Relaxed structures from a DFT study of W at the coincidence interface of Ru(0001) with TiN(001)

They can include metastable forms and reference structures, such as a clean host or a free molecule. Learned potentials proposed many of the starting structures, and made any amorphous part.

A periodic cell (N44Ru95Ti44W), relaxed in r2SCAN with the first 38 atoms held:
184
Lattice="-2.7043 9.368 0 -10.8172 0 0 -0.429 -0.5017 21.4518" pbc="T T T"
Ti -2.168 0.465 18.149
N -4.201 0.799 18.135
Ti -6.295 1.341 18.107
N -8.354 1.766 18.148
Ti -3.885 2.95 18.144
N -5.932 3.42 18.097
Ti -7.97 3.885 18.119
Ti -5.561 5.494 18.135
N -7.658 6.037 18.132
Ti -9.691 6.379 18.146
N -5.207 7.596 18.126
Ti -7.274 8.098 18.121
N -9.36 8.602 18.129
N -10.891 -0.011 18.208
Ti -10.409 2.086 18.245
N -1.807 2.53 18.185
N -10.05 4.297 18.181
Ti -12.274 4.745 18.24
N -3.506 5.061 18.154
N -11.797 6.827 18.204
Ti -3.165 7.312 18.187
Ti -11.395 8.887 18.195
Ru -6.598 -0.209 20.249
Ru -7.976 2.171 20.239
Ru -5.228 7.061 20.241
Ru -3.906 0.036 20.282
Ru -2.406 2.287 20.295
Ru -9.383 4.516 20.277
Ru -3.836 4.66 20.254
Ru -7.951 6.779 20.281
Ru -1.024 -0.087 20.388
Ru -5.298 2.245 20.419
Ru -6.622 4.506 20.42
Ru -10.725 6.883 20.445
Ru -9.309 -0.116 20.604
Ru -13.286 6.917 20.571
Ru -10.657 2.24 20.667
Ru -11.979 4.565 20.661
Ru -4.791 1.172 0.984
Ru -2.081 1.174 1.02
Ru -6.154 3.497 1.038
Ru -3.437 3.525 1.035
Ru -7.497 5.83 1.012
Ru -4.792 5.888 1.009
Ru -8.831 8.171 0.996
Ru -6.15 8.228 0.951
Ru -7.463 1.166 1.064
Ru -8.82 3.528 1.119
Ru -10.175 5.872 1.147
Ru -3.456 8.201 1.058
Ru -10.214 1.18 1.2
Ru -11.586 3.51 1.195
Ru -2.114 5.861 1.151
Ru -11.552 8.213 1.185
Ru -8.844 0.406 3.245
Ru -6.125 0.384 3.16
Ru -3.434 0.388 3.166
Ru -0.751 0.384 3.22
Ru -7.485 2.728 3.182
Ru -4.781 2.727 3.177
Ru -2.111 2.716 3.205
Ru -11.548 5.088 3.248
Ru -8.835 5.078 3.196
Ru -6.125 5.08 3.178
Ru -3.461 5.069 3.182
Ru -10.189 7.422 3.212
Ru -7.477 7.421 3.159
Ru -4.801 7.418 3.161
Ru -10.195 2.743 3.261
Ru -12.919 7.423 3.26
Ru -7.494 1.171 5.33
Ru -4.768 1.167 5.291
Ru -6.134 3.508 5.287
Ru -7.491 5.851 5.285
Ru -4.755 5.88 5.335
Ru -8.848 8.194 5.297
Ru -6.113 8.212 5.312
Ru -10.208 1.165 5.386
Ru -2.067 1.176 5.378
Ru -11.56 3.515 5.363
Ru -8.848 3.517 5.351
Ru -3.414 3.528 5.355
Ru -10.202 5.872 5.364
Ru -2.089 5.857 5.375
Ru -11.551 8.212 5.381
Ru -3.441 8.209 5.382
Ru -7.473 7.42 7.343
Ru -6.138 0.386 7.365
Ru -7.507 2.725 7.401
Ru -4.758 2.732 7.393
Ru -8.867 5.07 7.428
Ru -6.099 5.08 7.351
Ru -3.409 0.389 7.484
Ru -2.083 2.715 7.531
Ru -10.183 2.756 7.529
Ru -11.517 5.083 7.503
Ru -3.448 5.058 7.515
Ru -10.211 7.422 7.495
Ru -4.806 7.414 7.527
Ru -8.849 0.443 7.557
Ru -0.721 0.385 7.589
W -12.901 7.426 7.582
Ru -6.136 3.531 9.34
Ru -7.462 5.858 9.332
Ru -4.821 1.175 9.42
Ru -8.799 8.214 9.407
Ru -7.377 1.222 9.578
Ru -11.496 3.57 9.565
Ru -2.013 5.824 9.58
Ru -6.267 8.185 9.611
Ru -10.164 1.303 9.709
Ru -8.739 3.578 9.732
Ru -4.889 5.809 9.703
Ru -3.415 8.069 9.74
Ru -2.073 1.046 9.757
Ru -3.461 3.437 9.758
Ru -10.153 5.926 9.77
Ru -11.488 8.322 9.755
Ti -4.145 0.798 11.813
N -6.342 1.28 11.796
Ti -5.855 3.376 11.763
N -8.085 3.812 11.823
N -5.506 5.576 11.82
Ti -7.729 6.02 11.754
N -7.246 8.12 11.799
Ti -9.444 8.588 11.811
Ti -10.855 0.017 11.902
N -2.106 0.513 11.876
Ti -8.444 1.728 11.864
N -10.476 2.073 11.876
Ti -1.75 2.622 11.871
N -3.809 3.046 11.854
Ti -10.171 4.223 11.887
N -12.205 4.696 11.946
Ti -3.425 5.155 11.873
N -9.78 6.339 11.858
Ti -11.843 6.772 11.895
N -3.114 7.316 11.867
Ti -5.149 7.637 11.863
N -11.48 8.875 11.889
N -4.216 0.865 13.912
Ti -6.304 1.306 13.923
N -8.392 1.71 13.949
Ti -3.837 2.992 13.944
N -5.938 3.419 13.891
Ti -8.017 3.866 13.912
Ti -5.569 5.521 13.915
N -7.653 5.968 13.896
N -5.196 7.677 13.943
Ti -7.288 8.086 13.922
N -9.371 8.522 13.919
N -10.847 0.011 13.978
Ti -2.125 0.466 13.961
Ti -10.484 2.109 13.992
N -1.75 2.569 13.976
N -10.113 4.258 13.976
Ti -12.203 4.701 14.007
N -3.472 5.129 13.963
Ti -9.742 6.384 13.953
N -11.833 6.817 13.975
Ti -3.105 7.283 13.989
Ti -11.465 8.913 13.976
Ti -4.21 0.826 16.02
N -6.299 1.294 16.031
N -3.844 2.981 16.048
Ti -5.93 3.414 16.009
N -8.02 3.852 16.032
N -5.566 5.54 16.035
Ti -7.648 6.004 16.019
Ti -5.194 7.644 16.042
N -7.285 8.1 16.033
Ti -9.37 8.564 16.035
Ti -10.848 0.023 16.08
N -2.121 0.432 16.064
Ti -8.39 1.724 16.055
N -10.481 2.141 16.111
Ti -1.748 2.587 16.097
Ti -10.115 4.244 16.096
N -12.194 4.69 16.12
Ti -3.48 5.115 16.065
N -9.74 6.401 16.059
Ti -11.827 6.807 16.083
N -3.1 7.245 16.093
N -11.465 8.956 16.089

A periodic cell (N44Ru95Ti44W), relaxed in r2SCAN with the first 38 atoms held:
184
Lattice="-2.7043 9.368 0 -10.8172 0 0 -0.429 -0.5017 21.4518" pbc="T T T"
Ti -2.168 0.465 18.149
N -4.201 0.799 18.135
Ti -6.295 1.341 18.107
N -8.354 1.766 18.148
Ti -3.885 2.95 18.144
N -5.932 3.42 18.097
Ti -7.97 3.885 18.119
Ti -5.561 5.494 18.135
N -7.658 6.037 18.132
Ti -9.691 6.379 18.146
N -5.207 7.596 18.126
Ti -7.274 8.098 18.121
N -9.36 8.602 18.129
N -10.891 -0.011 18.208
Ti -10.409 2.086 18.245
N -1.807 2.53 18.185
N -10.05 4.297 18.181
Ti -12.274 4.745 18.24
N -3.506 5.061 18.154
N -11.797 6.827 18.204
Ti -3.165 7.312 18.187
Ti -11.395 8.887 18.195
Ru -6.598 -0.209 20.249
Ru -7.976 2.171 20.239
Ru -5.228 7.061 20.241
Ru -3.906 0.036 20.282
Ru -2.406 2.287 20.295
Ru -9.383 4.516 20.277
Ru -3.836 4.66 20.254
Ru -7.951 6.779 20.281
Ru -1.024 -0.087 20.388
Ru -5.298 2.245 20.419
Ru -6.622 4.506 20.42
Ru -10.725 6.883 20.445
Ru -9.309 -0.116 20.604
Ru -13.286 6.917 20.571
Ru -10.657 2.24 20.667
Ru -11.979 4.565 20.661
Ru -4.799 1.17 0.983
Ru -2.086 1.172 1.024
Ru -6.161 3.498 1.04
Ru -3.446 3.524 1.04
Ru -7.503 5.828 1.012
Ru -4.801 5.886 1.01
Ru -8.841 8.172 0.998
Ru -6.157 8.224 0.957
Ru -7.47 1.164 1.064
Ru -8.828 3.528 1.121
Ru -10.184 5.874 1.146
Ru -2.125 5.858 1.145
Ru -3.462 8.204 1.056
Ru -10.223 1.18 1.202
Ru -11.595 3.509 1.196
Ru -11.56 8.212 1.185
Ru -6.139 0.386 3.161
Ru -3.449 0.386 3.168
Ru -0.769 0.384 3.231
Ru -7.501 2.727 3.178
Ru -4.791 2.73 3.17
Ru -2.126 2.715 3.211
Ru -8.852 5.076 3.188
Ru -6.141 5.08 3.188
Ru -3.472 5.061 3.183
Ru -12.934 7.423 3.25
Ru -10.206 7.425 3.216
Ru -7.486 7.426 3.153
Ru -4.821 7.427 3.157
Ru -8.859 0.4 3.251
Ru -10.211 2.743 3.262
Ru -11.568 5.087 3.255
Ru -7.518 1.169 5.326
Ru -4.786 1.17 5.296
Ru -8.87 3.519 5.348
Ru -6.155 3.503 5.294
Ru -7.518 5.848 5.284
Ru -4.777 5.881 5.336
Ru -8.863 8.195 5.294
Ru -6.137 8.206 5.325
Ru -10.232 1.173 5.386
Ru -2.093 1.171 5.383
Ru -11.585 3.513 5.368
Ru -3.437 3.527 5.363
Ru -10.221 5.866 5.358
Ru -2.11 5.864 5.365
Ru -11.585 8.206 5.381
Ru -3.458 8.209 5.375
Ru -6.165 0.386 7.356
Ru -7.547 2.716 7.391
Ru -4.772 2.722 7.415
Ru -8.9 5.065 7.423
W -6.113 5.079 7.397
Ru -7.503 7.416 7.359
Ru -8.89 0.417 7.54
Ru -3.442 0.384 7.506
Ru -2.11 2.708 7.541
Ru -10.214 2.762 7.529
Ru -11.557 5.101 7.505
Ru -3.44 5.057 7.518
Ru -10.253 7.424 7.473
Ru -4.819 7.444 7.533
Ru -0.747 0.374 7.598
Ru -12.928 7.427 7.554
Ru -4.876 1.162 9.446
Ru -6.183 3.504 9.373
Ru -7.502 5.841 9.363
Ru -8.857 8.21 9.387
Ru -7.45 1.195 9.528
Ru -11.522 3.586 9.57
Ru -2.036 5.857 9.571
Ru -6.326 8.171 9.646
Ru -10.2 1.314 9.719
Ru -8.772 3.58 9.724
Ru -4.893 5.817 9.703
Ru -3.415 8.073 9.717
Ru -11.555 8.294 9.749
Ru -2.102 1.032 9.764
Ru -3.501 3.433 9.759
Ru -10.198 5.925 9.767
Ti -4.136 0.809 11.828
N -6.304 1.297 11.8
Ti -8.421 1.739 11.845
Ti -5.827 3.41 11.794
N -8.074 3.814 11.815
N -5.493 5.582 11.83
Ti -7.693 6.05 11.78
N -7.223 8.129 11.803
Ti -9.431 8.605 11.797
Ti -10.844 0.006 11.886
N -2.097 0.517 11.88
N -10.461 2.07 11.869
Ti -1.741 2.618 11.866
N -3.793 3.054 11.857
Ti -10.153 4.233 11.88
N -12.19 4.689 11.935
Ti -3.41 5.164 11.874
N -9.763 6.35 11.855
Ti -11.827 6.764 11.899
N -3.102 7.309 11.872
Ti -5.13 7.645 11.867
N -11.465 8.877 11.871
N -4.204 0.871 13.918
Ti -6.297 1.307 13.922
N -8.38 1.712 13.941
Ti -3.821 2.997 13.949
N -5.928 3.425 13.894
Ti -8.009 3.869 13.903
Ti -5.558 5.531 13.925
N -7.643 5.972 13.897
Ti -9.732 6.39 13.947
N -5.184 7.683 13.946
Ti -7.279 8.096 13.929
N -9.361 8.527 13.916
N -10.836 0.011 13.972
Ti -2.11 0.467 13.963
Ti -10.472 2.108 13.982
N -1.737 2.57 13.974
N -10.102 4.261 13.972
Ti -12.191 4.696 14.004
N -3.459 5.131 13.966
N -11.823 6.82 13.974
Ti -3.094 7.284 13.991
Ti -11.454 8.917 13.967
Ti -4.205 0.827 16.021
N -6.294 1.295 16.032
N -3.839 2.982 16.05
Ti -5.925 3.417 16.008
N -8.015 3.853 16.031
N -5.561 5.542 16.038
Ti -7.645 6.006 16.018
Ti -5.188 7.645 16.045
N -7.281 8.102 16.034
Ti -9.367 8.566 16.035
Ti -10.839 0.024 16.08
N -2.115 0.433 16.065
Ti -8.385 1.726 16.053
N -10.475 2.142 16.106
Ti -1.741 2.589 16.098
Ti -10.109 4.245 16.094
N -12.187 4.691 16.118
Ti -3.473 5.117 16.066
N -9.736 6.403 16.058
Ti -11.82 6.807 16.08
N -3.094 7.246 16.094
N -11.46 8.958 16.085

A periodic cell (N44Ru95Ti44W), relaxed in r2SCAN with the first 38 atoms held:
184
Lattice="-2.7043 9.368 0 -10.8172 0 0 -0.429 -0.5017 21.4518" pbc="T T T"
Ti -2.168 0.465 18.149
N -4.201 0.799 18.135
Ti -6.295 1.341 18.107
N -8.354 1.766 18.148
Ti -3.885 2.95 18.144
N -5.932 3.42 18.097
Ti -7.97 3.885 18.119
Ti -5.561 5.494 18.135
N -7.658 6.037 18.132
Ti -9.691 6.379 18.146
N -5.207 7.596 18.126
Ti -7.274 8.098 18.121
N -9.36 8.602 18.129
N -10.891 -0.011 18.208
Ti -10.409 2.086 18.245
N -1.807 2.53 18.185
N -10.05 4.297 18.181
Ti -12.274 4.745 18.24
N -3.506 5.061 18.154
N -11.797 6.827 18.204
Ti -3.165 7.312 18.187
Ti -11.395 8.887 18.195
Ru -6.598 -0.209 20.249
Ru -7.976 2.171 20.239
Ru -5.228 7.061 20.241
Ru -3.906 0.036 20.282
Ru -2.406 2.287 20.295
Ru -9.383 4.516 20.277
Ru -3.836 4.66 20.254
Ru -7.951 6.779 20.281
Ru -1.024 -0.087 20.388
Ru -5.298 2.245 20.419
Ru -6.622 4.506 20.42
Ru -10.725 6.883 20.445
Ru -9.309 -0.116 20.604
Ru -13.286 6.917 20.571
Ru -10.657 2.24 20.667
Ru -11.979 4.565 20.661
Ru -4.79 1.179 0.985
Ru -2.081 1.181 1.022
Ru -6.155 3.504 1.039
Ru -3.438 3.534 1.035
Ru -7.498 5.837 1.011
Ru -4.793 5.895 1.007
Ru -8.833 8.179 0.999
Ru -6.149 8.235 0.952
Ru -7.466 1.175 1.067
Ru -8.823 3.537 1.119
Ru -10.177 5.88 1.149
Ru -3.458 8.21 1.058
Ru -10.214 1.19 1.206
Ru -11.586 3.518 1.199
Ru -2.116 5.867 1.15
Ru -11.553 8.223 1.184
Ru -6.128 0.4 3.159
Ru -3.437 0.404 3.166
Ru -0.757 0.396 3.225
Ru -7.488 2.743 3.182
Ru -4.783 2.746 3.178
Ru -2.114 2.73 3.209
Ru -8.839 5.092 3.195
Ru -6.128 5.096 3.176
Ru -3.461 5.082 3.186
Ru -10.194 7.441 3.216
Ru -7.479 7.437 3.157
Ru -4.803 7.436 3.163
Ru -8.843 0.417 3.255
Ru -10.198 2.761 3.265
Ru -11.555 5.103 3.254
Ru -12.921 7.439 3.254
Ru -7.492 1.194 5.325
Ru -4.771 1.193 5.294
Ru -8.852 3.536 5.349
Ru -6.138 3.533 5.291
Ru -7.497 5.873 5.282
Ru -4.762 5.903 5.33
Ru -8.848 8.222 5.293
Ru -6.115 8.236 5.309
Ru -10.217 1.197 5.388
Ru -2.071 1.198 5.378
Ru -11.564 3.54 5.37
Ru -3.413 3.548 5.359
Ru -10.208 5.888 5.36
Ru -2.088 5.883 5.367
Ru -11.563 8.232 5.387
Ru -3.439 8.235 5.381
Ru -6.11 5.122 7.347
Ru -7.479 7.449 7.332
Ru -6.139 0.412 7.37
Ru -7.512 2.755 7.405
Ru -4.759 2.767 7.396
Ru -8.872 5.095 7.426
Ru -3.416 0.421 7.481
Ru -2.08 2.739 7.539
Ru -10.198 2.803 7.546
Ru -11.539 5.134 7.513
Ru -3.44 5.096 7.504
Ru -4.794 7.448 7.514
Ru -10.216 7.464 7.484
Ru -0.729 0.4 7.587
Ru -8.853 0.462 7.559
Ru -12.903 7.451 7.567
Ru -6.138 3.572 9.34
Ru -7.476 5.904 9.329
Ru -4.819 1.212 9.422
Ru -8.797 8.246 9.418
Ru -7.353 1.272 9.58
Ru -11.515 3.64 9.595
Ru -2.022 5.87 9.582
Ru -6.259 8.21 9.598
Ru -10.205 1.35 9.733
Ru -3.468 3.462 9.749
Ru -8.736 3.608 9.724
Ru -4.898 5.834 9.696
Ru -3.41 8.094 9.728
W -11.543 8.392 9.684
Ru -2.083 1.066 9.754
Ru -10.164 5.987 9.79
Ti -4.144 0.789 11.814
N -6.334 1.265 11.8
Ti -8.446 1.71 11.849
Ti -5.86 3.336 11.768
N -8.078 3.793 11.826
N -5.509 5.565 11.815
Ti -7.721 5.966 11.75
N -7.24 8.108 11.799
Ti -9.405 8.574 11.82
N -11.471 8.814 11.841
Ti -10.872 0.001 11.9
N -2.107 0.5 11.877
N -10.474 2.053 11.871
Ti -1.755 2.605 11.874
N -3.809 3.035 11.851
Ti -10.161 4.205 11.892
N -12.195 4.662 11.909
Ti -3.436 5.147 11.863
N -9.773 6.312 11.872
Ti -11.839 6.716 11.934
N -3.127 7.296 11.873
Ti -5.158 7.632 11.864
N -4.215 0.855 13.915
Ti -6.303 1.296 13.928
N -8.391 1.693 13.941
Ti -3.838 2.985 13.942
N -5.937 3.408 13.892
Ti -8.015 3.849 13.919
Ti -5.567 5.508 13.913
N -7.649 5.956 13.899
N -5.196 7.667 13.945
Ti -7.286 8.072 13.924
N -9.369 8.508 13.921
N -10.847 -0.003 13.975
Ti -2.126 0.457 13.965
Ti -10.481 2.093 13.992
N -1.749 2.557 13.976
N -10.111 4.241 13.977
Ti -12.206 4.68 14.002
N -3.472 5.116 13.96
Ti -9.734 6.368 13.952
N -11.832 6.798 13.985
Ti -3.106 7.274 13.984
Ti -11.463 8.895 13.952
Ti -4.209 0.822 16.022
N -6.299 1.287 16.032
N -3.844 2.975 16.048
Ti -5.929 3.405 16.009
N -8.019 3.845 16.034
N -5.566 5.534 16.034
Ti -7.647 5.996 16.021
Ti -5.194 7.64 16.045
N -7.285 8.094 16.033
Ti -9.372 8.559 16.032
Ti -10.842 0.018 16.076
N -2.121 0.426 16.065
Ti -8.391 1.715 16.053
N -10.48 2.134 16.109
Ti -1.748 2.581 16.096
Ti -10.115 4.235 16.096
N -12.193 4.682 16.117
Ti -3.479 5.11 16.065
N -9.739 6.394 16.059
Ti -11.826 6.801 16.076
N -3.1 7.238 16.091
N -11.465 8.949 16.086

A periodic cell (N44Ru95Ti44W), relaxed in r2SCAN with the first 38 atoms held:
184
Lattice="-2.7043 9.368 0 -10.8172 0 0 -0.429 -0.5017 21.4518" pbc="T T T"
Ti -2.168 0.465 18.149
N -4.201 0.799 18.135
Ti -6.295 1.341 18.107
N -8.354 1.766 18.148
Ti -3.885 2.95 18.144
N -5.932 3.42 18.097
Ti -7.97 3.885 18.119
Ti -5.561 5.494 18.135
N -7.658 6.037 18.132
Ti -9.691 6.379 18.146
N -5.207 7.596 18.126
Ti -7.274 8.098 18.121
N -9.36 8.602 18.129
N -10.891 -0.011 18.208
Ti -10.409 2.086 18.245
N -1.807 2.53 18.185
N -10.05 4.297 18.181
Ti -12.274 4.745 18.24
N -3.506 5.061 18.154
N -11.797 6.827 18.204
Ti -3.165 7.312 18.187
Ti -11.395 8.887 18.195
Ru -6.598 -0.209 20.249
Ru -7.976 2.171 20.239
Ru -5.228 7.061 20.241
Ru -3.906 0.036 20.282
Ru -2.406 2.287 20.295
Ru -9.383 4.516 20.277
Ru -3.836 4.66 20.254
Ru -7.951 6.779 20.281
Ru -1.024 -0.087 20.388
Ru -5.298 2.245 20.419
Ru -6.622 4.506 20.42
Ru -10.725 6.883 20.445
Ru -9.309 -0.116 20.604
Ru -13.286 6.917 20.571
Ru -10.657 2.24 20.667
Ru -11.979 4.565 20.661
Ru -4.789 1.18 0.985
Ru -2.077 1.182 1.022
Ru -6.153 3.504 1.039
Ru -3.436 3.535 1.033
Ru -7.496 5.839 1.013
Ru -4.791 5.896 1.007
Ru -8.831 8.18 0.998
Ru -6.146 8.236 0.952
Ru -7.464 1.174 1.065
Ru -8.821 3.537 1.119
Ru -10.174 5.882 1.146
Ru -3.456 8.21 1.056
Ru -10.212 1.189 1.204
Ru -11.582 3.519 1.201
Ru -2.114 5.868 1.151
Ru -11.551 8.222 1.187
Ru -6.124 0.403 3.16
Ru -3.432 0.406 3.163
Ru -0.753 0.397 3.231
Ru -7.484 2.742 3.183
Ru -4.779 2.747 3.176
Ru -2.109 2.73 3.208
Ru -8.836 5.094 3.198
Ru -6.124 5.096 3.175
Ru -3.456 5.084 3.185
Ru -12.917 7.439 3.25
Ru -10.188 7.441 3.218
Ru -7.477 7.438 3.154
Ru -4.798 7.437 3.166
Ru -8.839 0.419 3.252
Ru -10.192 2.762 3.261
Ru -11.549 5.103 3.258
Ru -7.494 1.193 5.33
Ru -4.763 1.198 5.291
Ru -6.133 3.529 5.287
Ru -7.49 5.88 5.279
Ru -4.752 5.904 5.33
Ru -8.836 8.218 5.289
Ru -6.11 8.236 5.312
Ru -10.205 1.199 5.388
Ru -2.063 1.197 5.377
Ru -11.552 3.534 5.371
Ru -8.852 3.536 5.354
Ru -3.407 3.551 5.353
Ru -10.196 5.892 5.37
Ru -2.086 5.894 5.37
Ru -11.562 8.232 5.379
Ru -3.43 8.229 5.379
Ru -6.099 5.115 7.331
Ru -7.468 7.449 7.34
Ru -6.129 0.421 7.358
Ru -7.508 2.753 7.408
Ru -4.753 2.773 7.393
Ru -8.857 5.104 7.441
Ru -3.407 0.424 7.478
Ru -2.074 2.739 7.535
Ru -10.185 2.795 7.547
Ru -11.53 5.127 7.515
Ru -3.429 5.096 7.502
Ru -4.784 7.448 7.515
Ru -10.207 7.466 7.493
Ru -0.713 0.401 7.594
Ru -8.847 0.458 7.555
Ru -12.892 7.454 7.561
Ru -6.137 3.58 9.338
Ru -7.432 5.905 9.341
Ru -4.811 1.216 9.423
Ru -8.77 8.27 9.4
Ru -7.368 1.248 9.573
Ru -11.494 3.618 9.591
Ru -2.017 5.891 9.579
Ru -6.255 8.22 9.594
Ru -10.174 1.352 9.729
Ru -3.46 3.465 9.737
Ru -4.867 5.836 9.711
W -10.105 6.004 9.72
Ru -3.394 8.109 9.701
Ru -2.068 1.066 9.758
Ru -8.738 3.627 9.751
Ru -11.527 8.324 9.751
Ti -4.153 0.774 11.811
N -6.343 1.254 11.798
N -3.813 3.033 11.845
Ti -5.865 3.32 11.755
N -8.08 3.782 11.834
N -5.509 5.564 11.814
Ti -7.705 5.967 11.757
N -9.799 6.294 11.817
N -7.245 8.098 11.795
Ti -9.449 8.559 11.806
Ti -10.867 0.008 11.893
N -2.113 0.498 11.877
Ti -8.445 1.698 11.864
N -10.478 2.055 11.881
Ti -1.764 2.603 11.879
Ti -10.166 4.16 11.939
N -12.202 4.663 11.901
Ti -3.432 5.142 11.866
Ti -11.883 6.775 11.933
N -3.116 7.297 11.877
Ti -5.146 7.636 11.855
N -11.486 8.858 11.876
N -4.219 0.851 13.912
Ti -6.306 1.284 13.927
Ti -3.844 2.981 13.943
N -5.937 3.404 13.89
Ti -8.009 3.843 13.92
Ti -5.57 5.508 13.905
N -7.653 5.953 13.895
Ti -9.744 6.366 13.93
N -5.199 7.666 13.941
Ti -7.288 8.073 13.918
N -9.374 8.504 13.915
N -10.853 -0.003 13.978
Ti -2.129 0.454 13.964
N -8.394 1.69 13.951
Ti -10.488 2.091 14.002
N -1.755 2.556 13.978
N -10.115 4.24 13.988
Ti -12.204 4.689 13.996
N -3.476 5.115 13.961
N -11.838 6.803 13.983
Ti -3.115 7.272 13.993
Ti -11.469 8.906 13.979
Ti -4.212 0.82 16.02
N -6.3 1.286 16.032
N -3.846 2.974 16.048
Ti -5.929 3.407 16.01
N -8.019 3.844 16.035
N -5.568 5.534 16.031
Ti -7.654 5.997 16.015
Ti -5.196 7.636 16.044
N -7.288 8.092 16.03
Ti -9.371 8.552 16.032
Ti -10.848 0.02 16.082
N -2.123 0.425 16.065
Ti -8.389 1.715 16.058
N -10.482 2.132 16.114
Ti -1.752 2.583 16.096
Ti -10.116 4.238 16.088
N -12.198 4.683 16.114
Ti -3.479 5.108 16.065
N -9.741 6.395 16.06
Ti -11.826 6.801 16.073
N -3.103 7.239 16.095
N -11.467 8.949 16.089

A periodic cell (N44Ru95Ti44W), relaxed in r2SCAN with the first 38 atoms held:
184
Lattice="-2.7043 9.368 0 -10.8172 0 0 -0.429 -0.5017 21.4518" pbc="T T T"
Ti -2.168 0.465 18.149
N -4.201 0.799 18.135
Ti -6.295 1.341 18.107
N -8.354 1.766 18.148
Ti -3.885 2.95 18.144
N -5.932 3.42 18.097
Ti -7.97 3.885 18.119
Ti -5.561 5.494 18.135
N -7.658 6.037 18.132
Ti -9.691 6.379 18.146
N -5.207 7.596 18.126
Ti -7.274 8.098 18.121
N -9.36 8.602 18.129
N -10.891 -0.011 18.208
Ti -10.409 2.086 18.245
N -1.807 2.53 18.185
N -10.05 4.297 18.181
Ti -12.274 4.745 18.24
N -3.506 5.061 18.154
N -11.797 6.827 18.204
Ti -3.165 7.312 18.187
Ti -11.395 8.887 18.195
Ru -6.598 -0.209 20.249
Ru -7.976 2.171 20.239
Ru -5.228 7.061 20.241
Ru -3.906 0.036 20.282
Ru -2.406 2.287 20.295
Ru -9.383 4.516 20.277
Ru -3.836 4.66 20.254
Ru -7.951 6.779 20.281
Ru -1.024 -0.087 20.388
Ru -5.298 2.245 20.419
Ru -6.622 4.506 20.42
Ru -10.725 6.883 20.445
Ru -9.309 -0.116 20.604
Ru -13.286 6.917 20.571
Ru -10.657 2.24 20.667
Ru -11.979 4.565 20.661
Ru -4.799 1.166 0.986
Ru -2.087 1.167 1.023
Ru -6.163 3.492 1.039
Ru -3.445 3.52 1.038
Ru -7.506 5.824 1.01
Ru -4.8 5.881 1.013
Ru -8.839 8.166 0.998
Ru -6.156 8.22 0.954
Ru -7.47 1.16 1.065
Ru -8.828 3.523 1.121
Ru -10.181 5.867 1.147
Ru -2.126 5.853 1.146
Ru -3.464 8.197 1.056
Ru -10.224 1.174 1.2
Ru -11.595 3.506 1.195
Ru -11.559 8.208 1.184
Ru -8.859 0.393 3.25
Ru -6.139 0.373 3.162
Ru -3.449 0.379 3.162
Ru -0.769 0.371 3.229
Ru -7.499 2.718 3.18
Ru -4.795 2.72 3.178
Ru -2.125 2.706 3.208
Ru -11.569 5.078 3.25
Ru -8.849 5.07 3.196
Ru -6.138 5.071 3.174
Ru -3.47 5.057 3.191
Ru -12.935 7.414 3.249
Ru -10.205 7.416 3.213
Ru -7.49 7.411 3.161
Ru -4.815 7.412 3.168
Ru -10.21 2.734 3.257
Ru -7.516 1.157 5.319
Ru -4.783 1.153 5.291
Ru -8.871 3.505 5.345
Ru -6.152 3.499 5.286
Ru -7.508 5.837 5.29
Ru -4.785 5.863 5.338
Ru -8.862 8.173 5.293
Ru -6.136 8.198 5.32
Ru -10.236 1.16 5.379
Ru -2.098 1.154 5.371
Ru -11.581 3.509 5.358
Ru -3.432 3.512 5.366
Ru -2.104 5.849 5.358
Ru -10.224 5.853 5.359
Ru -11.585 8.197 5.38
Ru -3.458 8.189 5.378
Ru -6.17 0.364 7.345
Ru -7.536 2.703 7.377
Ru -4.777 2.714 7.418
Ru -8.896 5.048 7.419
Ru -6.122 5.062 7.364
Ru -7.495 7.394 7.355
Ru -8.887 0.41 7.536
Ru -3.442 0.37 7.499
Ru -2.095 2.691 7.54
Ru -10.213 2.752 7.527
Ru -11.554 5.084 7.511
Ru -3.456 5.057 7.517
Ru -10.255 7.41 7.469
Ru -4.817 7.405 7.536
Ru -0.755 0.347 7.591
Ru -12.922 7.405 7.557
Ru -6.195 3.506 9.349
Ru -7.495 5.817 9.335
Ru -4.878 1.125 9.433
Ru -8.856 8.188 9.386
Ru -7.442 1.188 9.52
Ru -11.512 3.583 9.583
Ru -2.03 5.822 9.584
Ru -6.327 8.167 9.643
Ru -10.201 1.285 9.691
W -3.512 3.391 9.684
Ru -8.782 3.562 9.735
Ru -4.924 5.778 9.735
Ru -3.405 8.043 9.725
Ru -2.114 1.022 9.764
Ru -10.175 5.914 9.765
Ru -11.548 8.293 9.755
Ti -4.138 0.82 11.82
N -6.312 1.306 11.811
Ti -8.432 1.733 11.85
N -3.777 3.101 11.807
Ti -5.863 3.405 11.764
N -8.069 3.819 11.817
N -5.503 5.603 11.835
Ti -7.693 6.081 11.754
N -7.225 8.146 11.806
Ti -9.426 8.617 11.796
Ti -10.84 0.008 11.888
N -2.094 0.525 11.881
N -10.464 2.079 11.873
Ti -1.704 2.603 11.915
Ti -10.145 4.24 11.885
N -12.188 4.706 11.891
Ti -3.42 5.219 11.926
N -9.762 6.358 11.852
Ti -11.82 6.779 11.903
N -3.101 7.322 11.88
Ti -5.132 7.67 11.864
N -11.463 8.888 11.874
N -4.204 0.881 13.914
Ti -6.298 1.312 13.925
N -8.381 1.717 13.943
Ti -3.828 3.012 13.924
N -5.928 3.433 13.889
Ti -8.008 3.874 13.903
Ti -5.569 5.54 13.919
N -7.645 5.98 13.899
Ti -9.727 6.398 13.947
N -5.185 7.694 13.949
Ti -7.28 8.105 13.932
N -9.361 8.534 13.917
N -10.835 0.02 13.976
Ti -2.111 0.471 13.969
Ti -10.468 2.113 13.99
N -1.736 2.579 13.982
N -10.1 4.268 13.974
Ti -12.19 4.701 13.993
N -3.461 5.144 13.976
N -11.819 6.827 13.976
Ti -3.095 7.295 14.002
Ti -11.45 8.924 13.973
Ti -4.205 0.839 16.02
N -6.293 1.3 16.032
Ti -5.921 3.417 16.008
N -8.014 3.857 16.03
N -5.562 5.546 16.036
Ti -7.646 6.006 16.02
Ti -5.191 7.652 16.049
N -7.281 8.106 16.035
Ti -9.365 8.57 16.036
Ti -10.838 0.025 16.084
N -2.115 0.436 16.066
Ti -8.385 1.731 16.055
N -10.474 2.145 16.11
Ti -1.745 2.592 16.087
N -3.84 2.986 16.05
Ti -10.11 4.25 16.094
N -12.187 4.695 16.114
Ti -3.473 5.118 16.057
N -9.735 6.406 16.058
Ti -11.819 6.808 16.079
N -3.094 7.251 16.098
N -11.459 8.961 16.087
